Relaxed structures: TiGaF6

In TiGaF6, one Ti atom in 4 was replaced by Co or Sn. All runs used one cell of 32 atoms, in which the atoms and the lattice relaxed.

TiGaF6 (R-3), spin-polarized, relaxed in r2SCAN:
{"group": "R-3", "cell": {"a": 5.057, "c": 13.467}, "sites": [["F", "18f", 0.0072, 0.6184, 0.7478], ["Ga", "3a", 0, 0, 0], ["Ti", "3b", 0, 0, 0.5]]}

TiGaF6 (R-3), spin-polarized, relaxed in PBEsol:
{"group": "R-3", "cell": {"a": 5.115, "c": 13.445}, "sites": [["F", "18f", 0.0049, 0.6092, 0.7481], ["Ga", "3a", 0, 0, 0], ["Ti", "3b", 0, 0, 0.5]]}

TiGaF6 (R-3), spin-polarized, relaxed in r2SCAN+rVV10:
{"group": "R-3", "cell": {"a": 4.942, "c": 13.506}, "sites": [["F", "18f", 0.0073, 0.3731, 0.7478], ["Ga", "3a", 0, 0, 0], ["Ti", "3b", 0, 0, 0.5]]}

Co substituting for Ti in TiGaF6 (R-3), 1 in 4, spin-polarized, relaxed in r2SCAN:
{"group": "R-3", "cell": {"a": 10.099, "c": 13.421}, "sites": [["Co", "3b", 0, 0, 0.5], ["F", "18f", 0.0014, 0.8099, 0.749], ["F", "18f", 0.0018, 0.3065, 0.7499], ["F", "18f", 0.0243, 0.1634, 0.9186], ["F", "18f", 0.0317, 0.8534, 0.4132], ["Ga", "3a", 0, 0, 0], ["Ga", "9e", 0, 0.5, 0], ["Ti", "9d", 0, 0.5, 0.5]]}

Co substituting for Ti in TiGaF6 (R-3), 1 in 4, spin-polarized, relaxed in PBEsol:
{"group": "R-3", "cell": {"a": 10.246, "c": 13.386}, "sites": [["Co", "3b", 0, 0, 0.5], ["F", "18f", 0.0023, 0.8048, 0.75], ["F", "18f", 0.0025, 0.3022, 0.7496], ["F", "18f", 0.0292, 0.1642, 0.9181], ["F", "18f", 0.0367, 0.8595, 0.4132], ["Ga", "3a", 0, 0, 0], ["Ga", "9e", 0, 0.5, 0], ["Ti", "9d", 0, 0.5, 0.5]]}

Co substituting for Ti in TiGaF6 (R-3), 1 in 4, spin-polarized, relaxed in r2SCAN+rVV10:
{"group": "R-3", "cell": {"a": 9.858, "c": 13.459}, "sites": [["Co", "3b", 0, 0, 0.5], ["F", "18f", 0.0012, 0.818, 0.7491], ["F", "18f", 0.0015, 0.3147, 0.7498], ["F", "18f", 0.0162, 0.1634, 0.9186], ["F", "18f", 0.0232, 0.845, 0.413], ["Ga", "3a", 0, 0, 0], ["Ga", "9e", 0, 0.5, 0], ["Ti", "9d", 0, 0.5, 0.5]]}

Co substituting for Ti in TiGaF6 (R-3), 1 in 4, spin-polarized, relaxed in HSE06:
{"group": "R-3", "cell": {"a": 10.536, "c": 13.349}, "sites": [["Co", "3b", 0, 0, 0.5], ["F", "18f", 0.0005, 0.7909, 0.7488], ["F", "18f", 0.0023, 0.289, 0.7518], ["F", "18f", 0.0439, 0.164, 0.9188], ["F", "18f", 0.0492, 0.8707, 0.4128], ["Ga", "3a", 0, 0, 0], ["Ga", "9e", 0, 0.5, 0], ["Ti", "9d", 0, 0.5, 0.5]]}

Sn substituting for Ti in TiGaF6 (R-3), 1 in 4, spin-polarized, relaxed in r2SCAN:
{"group": "R-3", "cell": {"a": 10.147, "c": 13.964}, "sites": [["F", "18f", 0.0084, 0.808, 0.7483], ["F", "18f", 0.0095, 0.8285, 0.3953], ["F", "18f", 0.0174, 0.7035, 0.2374], ["F", "18f", 0.0393, 0.166, 0.9205], ["Ga", "3a", 0, 0, 0], ["Ga", "9e", 0, 0.5, 0], ["Sn", "3b", 0, 0, 0.5], ["Ti", "9d", 0, 0.5, 0.5]]}

Sn substituting for Ti in TiGaF6 (R-3), 1 in 4, spin-polarized, relaxed in PBEsol:
{"group": "R-3", "cell": {"a": 10.408, "c": 13.816}, "sites": [["F", "18f", 0.0121, 0.8019, 0.7457], ["F", "18f", 0.0161, 0.7119, 0.2362], ["F", "18f", 0.0179, 0.8354, 0.3979], ["F", "18f", 0.0493, 0.1659, 0.9196], ["Ga", "3a", 0, 0, 0], ["Ga", "9e", 0, 0.5, 0], ["Sn", "3b", 0, 0, 0.5], ["Ti", "9d", 0, 0.5, 0.5]]}

Sn substituting for Ti in TiGaF6 (R-3), 1 in 4, spin-polarized, relaxed in r2SCAN+rVV10:
{"group": "R-3", "cell": {"a": 9.878, "c": 14.04}, "sites": [["F", "18f", 0.0012, 0.8207, 0.3945], ["F", "18f", 0.006, 0.8156, 0.7503], ["F", "18f", 0.0107, 0.6493, 0.9052], ["F", "18f", 0.029, 0.1664, 0.9207], ["Ga", "3a", 0, 0, 0], ["Ga", "9e", 0, 0.5, 0], ["Sn", "3b", 0, 0, 0.5], ["Ti", "9d", 0, 0.5, 0.5]]}

Sn substituting for Ti in TiGaF6 (R-3), 1 in 4, spin-polarized, relaxed in HSE06:
{"group": "R-3", "cell": {"a": 10.662, "c": 13.741}, "sites": [["F", "18f", 0.0155, 0.7915, 0.7423], ["F", "18f", 0.019, 0.7264, 0.2328], ["F", "18f", 0.0272, 0.8439, 0.3978], ["F", "18f", 0.0704, 0.1656, 0.9199], ["Ga", "3a", 0, 0, 0], ["Ga", "9e", 0, 0.5, 0], ["Sn", "3b", 0, 0, 0.5], ["Ti", "9d", 0, 0.5, 0.5]]}
